Relaxed structures: Fm-3m Al(100) on Fd-3m ZrMo2(100)

4 cells of Al(100) on 1 of ZrMo2(100), with [01-1] along [011]; the film is strained by −4.6% and −4.6% in the plane and +5.2% along its normal. The learned potential PET-MAD placed the film on the substrate, for up to three pairs of terminations. DFT then relaxed up to 6 Å on each side of the interface, with the rest of the substrate held and the rest of the film rigid, and the same atoms of each slab alone.

The interface (Al24Mo14Zr7), relaxed in r2SCAN+rVV10:
45
Lattice="5.3648 0 0 0 5.3648 0 0 0 38.4" pbc="T T F"
Zr 0.044 2.687 6.927
Mo 2.69 1.247 7.694
Mo 2.701 4.118 7.694
Zr 0.014 0 8.578
Mo 1.35 2.682 9.51
Mo 4.031 2.682 9.498
Zr 2.687 0 10.439
Mo 0.001 1.332 11.369
Mo 0.001 4.025 11.368
Zr 2.682 2.682 12.319
Mo 1.341 0 13.267
Mo 4.024 0 13.267
Zr 5.364 2.683 14.209
Mo 2.684 1.335 15.155
Mo 2.684 4.032 15.154
Zr 0.001 0.001 16.122
Mo 1.346 2.684 17.013
Mo 4.025 2.684 17.032
Zr 2.687 0.001 18.005
Mo 0.016 1.326 18.936
Mo 0.016 4.042 18.936
Al 2.593 2.684 19.433
Al 4.044 0.003 20.811
Al 1.412 0.001 20.863
Al 4.806 2.685 21.139
Al 3.07 1.354 22.988
Al 3.071 4.017 22.988
Al 0.425 1.325 23.144
Al 0.426 4.043 23.145
Al 1.787 0.002 25.15
Al 4.439 0.002 25.114
Al 1.763 2.684 25.14
Al 4.416 2.685 25.144
Al 0.419 1.343 27.213
Al 3.102 1.343 27.213
Al 0.419 4.026 27.213
Al 3.102 4.026 27.213
Al 1.758 0 29.312
Al 4.441 0 29.312
Al 1.758 2.682 29.312
Al 4.441 2.682 29.312
Al 0.418 1.34 31.411
Al 3.1 1.34 31.411
Al 0.418 4.023 31.411
Al 3.1 4.023 31.411

The strained slab of Fm-3m Al(100) alone (Al24), relaxed in r2SCAN+rVV10:
24
Lattice="5.3648 0 0 0 5.3648 0 0 0 24" pbc="T T F"
Al 1.526 0.257 6.746
Al 4.713 2.434 6.745
Al 2.031 2.94 6.744
Al 4.209 5.117 6.747
Al 0.436 4.027 8.85
Al 3.117 1.345 8.85
Al 0.435 1.345 8.973
Al 3.118 4.027 8.973
Al 4.471 0.017 10.974
Al 1.764 2.672 10.974
Al 4.446 2.7 10.974
Al 1.788 5.355 10.973
Al 0.436 1.345 13.074
Al 3.118 1.345 13.074
Al 0.436 4.028 13.074
Al 3.118 4.028 13.074
Al 1.774 0.002 15.173
Al 4.457 0.002 15.173
Al 1.774 2.684 15.173
Al 4.457 2.684 15.173
Al 0.434 1.342 17.272
Al 3.117 1.342 17.272
Al 0.434 4.025 17.272
Al 3.117 4.025 17.272

The interface (Al24Mo14Zr7), relaxed in r2SCAN+rVV10:
45
Lattice="5.3648 0 0 0 5.3648 0 0 0 38.4" pbc="T T F"
Mo 2.683 1.156 6.923
Mo 2.69 4.184 6.926
Zr 0.006 0.001 7.744
Mo 1.35 2.686 8.617
Mo 4.032 2.683 8.617
Zr 2.689 0.001 9.617
Mo 0.004 1.341 10.5
Mo 0.004 4.02 10.505
Zr 2.685 2.683 11.463
Mo 1.341 0 12.412
Mo 4.024 0 12.412
Zr 0 2.682 13.361
Mo 2.681 1.347 14.291
Mo 2.681 4.03 14.3
Zr 5.362 0.013 15.251
Mo 1.34 2.699 16.179
Mo 4.019 2.699 16.179
Zr 2.679 0.019 17.122
Mo 5.36 1.337 18.056
Mo 5.36 4.056 18.093
Zr 2.677 2.709 18.862
Al 1.376 5.349 19.941
Al 3.977 5.352 19.94
Al 5.358 2.679 20.491
Al 2.671 1.817 21.434
Al 1.297 0.428 23.148
Al 1.292 3.185 23.142
Al 4.046 3.185 23.143
Al 4.039 0.428 23.151
Al 2.668 1.84 25.215
Al 5.351 1.823 25.172
Al 2.668 4.516 25.197
Al 5.351 4.506 25.241
Al 1.327 0.488 27.294
Al 4.009 0.488 27.294
Al 1.327 3.171 27.294
Al 4.009 3.171 27.294
Al 2.666 1.827 29.393
Al 5.348 1.827 29.393
Al 2.666 4.51 29.393
Al 5.348 4.51 29.393
Al 1.325 0.485 31.491
Al 4.008 0.485 31.491
Al 1.325 3.168 31.491
Al 4.008 3.168 31.491
